Relaxed crystal structures

Zn2Pb2SbP3 (C2), relaxed in r2SCAN+rVV10:
{"group": "C2", "cell": {"a": 13.258, "b": 5.874, "c": 5.881, "beta": 116.68}, "sites": [["Zn", "4c", 0.1369, 0, 0.8608], ["Pb", "4c", 0.1267, 0.5346, 0.3866], ["Sb", "2a", 0, 0.2153, 0], ["P", "2b", 0, 0.8093, 0.5], ["P", "4c", 0.2496, 0.2705, 0.7806]]}

Zn2Sn2BiP3 (C2), relaxed in r2SCAN+rVV10:
{"group": "C2", "cell": {"a": 13.081, "b": 5.807, "c": 5.852, "beta": 116.71}, "sites": [["Zn", "4c", 0.1409, 0, 0.8547], ["Sn", "4c", 0.1272, 0.5421, 0.389], ["Bi", "2a", 0, 0.2232, 0], ["P", "2b", 0, 0.8006, 0.5], ["P", "4c", 0.2508, 0.2793, 0.7657]]}
